Relaxed point defects in BiPd2Te2 (P63/mmc)

Each is one defect in a periodic cell, named by the atoms that it adds and removes. Nearby atoms may have rearranged, and its site needn't be the most stable one. Unless it was free, the lattice is the bulk crystal's, which may come from another functional.

One Te vacancy (Bi14Pd28Te27), relaxed in r2SCAN+rVV10:
69
Lattice="-8.3799 -7.2572 0 10.4749 -3.6286 0 0 0 15.6639" pbc="T T T"
Te -2.101 -6.044 1.248
Te 6.291 -6.044 1.248
Te 0 -2.426 1.248
Te 4.19 -2.419 1.243
Te -0.013 -9.651 1.251
Te -6.3 -6.071 1.251
Te 2.123 -6.049 1.251
Pd 4.197 -7.273 2.45
Pd 0.01 -7.243 2.45
Pd 10.458 -3.627 2.45
Pd -4.203 -7.262 2.456
Pd -2.095 -3.629 2.462
Pd 2.106 -3.637 2.456
Pd 6.287 -3.615 2.456
Bi -2.101 -8.457 3.909
Bi 2.095 -8.467 3.921
Bi -4.191 -4.841 3.912
Bi 0.003 -4.838 3.912
Bi 4.201 -4.838 3.909
Bi 8.378 -4.836 3.912
Bi 2.09 -1.219 3.909
Pd -0.007 -7.257 5.369
Pd 4.194 -7.252 5.369
Pd -4.219 -7.248 5.375
Pd 2.102 -3.659 5.375
Pd -2.095 -3.629 5.373
Pd 6.308 -3.608 5.375
Pd 0.003 -0.006 5.369
Te 4.19 -2.419 6.532
Te 0.023 -9.67 6.586
Te -2.095 -6.056 6.567
Te 2.089 -6.071 6.586
Te -6.302 -6.031 6.586
Te 6.278 -6.043 6.567
Te 0.007 -2.415 6.567
Te -2.043 -8.487 9.07
Te -0.006 -4.868 9.085
Te 4.146 -4.873 9.07
Te -4.213 -4.818 9.085
Te 8.409 -4.828 9.085
Te 2.087 -1.154 9.07
Pd -4.136 -7.257 10.282
Pd -0.041 -7.236 10.3
Pd 4.228 -7.232 10.3
Pd 6.258 -3.675 10.282
Pd -2.095 -3.629 10.314
Pd 2.068 -3.582 10.282
Pd 0.002 -0.046 10.3
Bi 0.029 -9.66 11.647
Bi 2.095 -6.081 11.647
Bi -6.314 -6.031 11.647
Bi 4.19 -2.419 11.707
Bi -2.123 -6.027 11.806
Bi 6.317 -6.033 11.806
Bi -0.004 -2.454 11.806
Pd -0.033 -7.253 13.189
Pd -4.303 -7.246 13.182
Pd 4.21 -7.231 13.189
Pd 2.142 -3.732 13.182
Pd 6.351 -3.536 13.182
Pd 0.013 -0.031 13.189
Pd -2.095 -3.629 13.273
Te 2.095 -8.467 14.326
Te -2.173 -8.391 14.403
Te -4.206 -4.854 14.42
Te 0.022 -4.844 14.42
Te 4.294 -4.808 14.403
Te 8.374 -4.816 14.42
Te 2.069 -1.315 14.403
